Relaxed structures from a DFT study of the Σ33 (554)[1-10] symmetric tilt grain boundary in fcc Cu

They can include metastable forms and reference structures, such as a clean host or a free molecule. Learned potentials proposed many of the starting structures, and made any amorphous part.

The cleaved cell (Cu148), relaxed in r2SCAN under constraints:
148
Lattice="2.5284 0 0 0 20.5406 0 0 0 46.017" pbc="T T F"
Cu 1.896 12.042 6.799
Cu 0.632 9.895 6.931
Cu 1.896 7.722 7.144
Cu 0.632 5.548 7.393
Cu 1.896 3.396 7.693
Cu 0.632 1.264 8.003
Cu 1.896 19.669 8.241
Cu 0.632 17.512 8.402
Cu 1.896 15.339 8.524
Cu 0.632 13.166 8.623
Cu 1.896 10.906 8.9
Cu 0.632 8.689 9.088
Cu 1.896 6.498 9.327
Cu 0.632 4.336 9.625
Cu 1.896 2.196 9.958
Cu 0.632 0.048 10.225
Cu 1.896 18.408 10.393
Cu 0.632 16.215 10.524
Cu 1.896 14.023 10.657
Cu 0.632 11.85 10.845
Cu 1.896 9.643 11.036
Cu 0.632 7.44 11.263
Cu 1.896 5.265 11.558
Cu 0.632 3.124 11.915
Cu 1.896 0.984 12.225
Cu 0.632 19.336 12.387
Cu 1.896 17.132 12.528
Cu 0.632 14.94 12.672
Cu 1.896 12.764 12.834
Cu 0.632 10.577 12.999
Cu 1.896 8.377 13.192
Cu 0.632 6.199 13.479
Cu 1.896 4.05 13.865
Cu 0.632 1.931 14.253
Cu 1.896 20.272 14.395
Cu 0.632 18.066 14.523
Cu 1.896 15.862 14.674
Cu 0.632 13.667 14.84
Cu 1.896 11.481 14.989
Cu 0.632 9.294 15.125
Cu 1.896 7.142 15.393
Cu 0.632 4.972 15.731
Cu 1.896 2.91 16.309
Cu 0.632 0.695 16.415
Cu 1.896 18.996 16.525
Cu 0.632 16.769 16.66
Cu 1.896 14.571 16.841
Cu 0.632 12.399 17.023
Cu 1.896 10.211 17.144
Cu 0.632 8.029 17.332
Cu 1.896 5.85 17.585
Cu 0.632 3.884 18.443
Cu 1.896 1.647 18.46
Cu 0.632 19.929 18.511
Cu 1.896 17.658 18.631
Cu 0.632 15.446 18.827
Cu 1.896 13.29 19.072
Cu 0.632 11.104 19.177
Cu 1.896 8.903 19.278
Cu 0.632 6.621 19.481
Cu 1.896 0.271 20.533
Cu 0.632 2.52 20.554
Cu 0.632 18.555 20.565
Cu 1.896 4.782 20.662
Cu 1.896 16.271 20.797
Cu 0.632 14.142 21.14
Cu 1.896 11.959 21.235
Cu 1.896 7.566 21.307
Cu 0.632 9.769 21.287
Cu 1.896 1.688 22.63
Cu 1.896 17.836 22.558
Cu 0.632 20.04 22.579
Cu 0.632 3.872 22.725
Cu 1.896 6 23.068
Cu 1.896 15.052 23.203
Cu 0.632 8.285 23.3
Cu 1.896 10.542 23.332
Cu 0.632 12.79 23.312
Cu 0.632 16.891 24.385
Cu 1.896 19.174 24.587
Cu 0.632 0.834 24.688
Cu 1.896 3.02 24.793
Cu 0.632 5.176 25.038
Cu 1.896 7.387 25.234
Cu 0.632 9.659 25.354
Cu 1.896 11.917 25.406
Cu 0.632 14.154 25.422
Cu 1.896 16.12 26.28
Cu 0.632 18.299 26.533
Cu 1.896 20.482 26.721
Cu 0.632 2.128 26.842
Cu 1.896 4.301 27.024
Cu 0.632 6.499 27.205
Cu 1.896 8.725 27.34
Cu 0.632 10.965 27.451
Cu 1.896 13.181 27.557
Cu 0.632 15.242 28.134
Cu 1.896 17.412 28.472
Cu 0.632 19.564 28.741
Cu 1.896 1.21 28.876
Cu 0.632 3.397 29.026
Cu 1.896 5.592 29.191
Cu 0.632 7.796 29.342
Cu 1.896 10.001 29.471
Cu 0.632 12.201 29.612
Cu 1.896 14.32 30
Cu 0.632 16.469 30.386
Cu 1.896 18.647 30.67
Cu 0.632 0.309 30.863
Cu 1.896 2.498 31.024
Cu 0.632 4.683 31.187
Cu 1.896 6.875 31.347
Cu 0.632 9.071 31.491
Cu 1.896 11.255 31.65
Cu 0.632 13.395 31.954
Cu 1.896 15.538 32.305
Cu 0.632 17.713 32.599
Cu 1.896 19.913 32.825
Cu 0.632 1.571 33.01
Cu 1.896 3.761 33.184
Cu 0.632 5.941 33.349
Cu 1.896 8.13 33.5
Cu 0.632 10.315 33.668
Cu 1.896 12.471 33.923
Cu 0.632 14.618 34.245
Cu 1.896 16.784 34.537
Cu 0.632 18.974 34.777
Cu 1.896 0.636 34.982
Cu 0.632 2.84 35.169
Cu 1.896 5.014 35.359
Cu 0.632 7.203 35.503
Cu 1.896 9.387 35.663
Cu 0.632 11.549 35.895
Cu 1.896 13.697 36.192
Cu 0.632 15.856 36.482
Cu 1.896 18.034 36.73
Cu 0.632 20.227 36.941
Cu 1.896 1.899 37.118
Cu 0.632 4.152 37.389
Cu 1.896 6.318 37.502
Cu 0.632 8.481 37.646
Cu 1.896 10.627 37.859
Cu 0.632 12.766 38.135
Cu 1.896 14.919 38.419
Cu 0.632 17.089 38.677
Cu 1.896 19.268 38.897
Cu 0.632 0.899 39.095
Cu 1.896 3.044 39.218
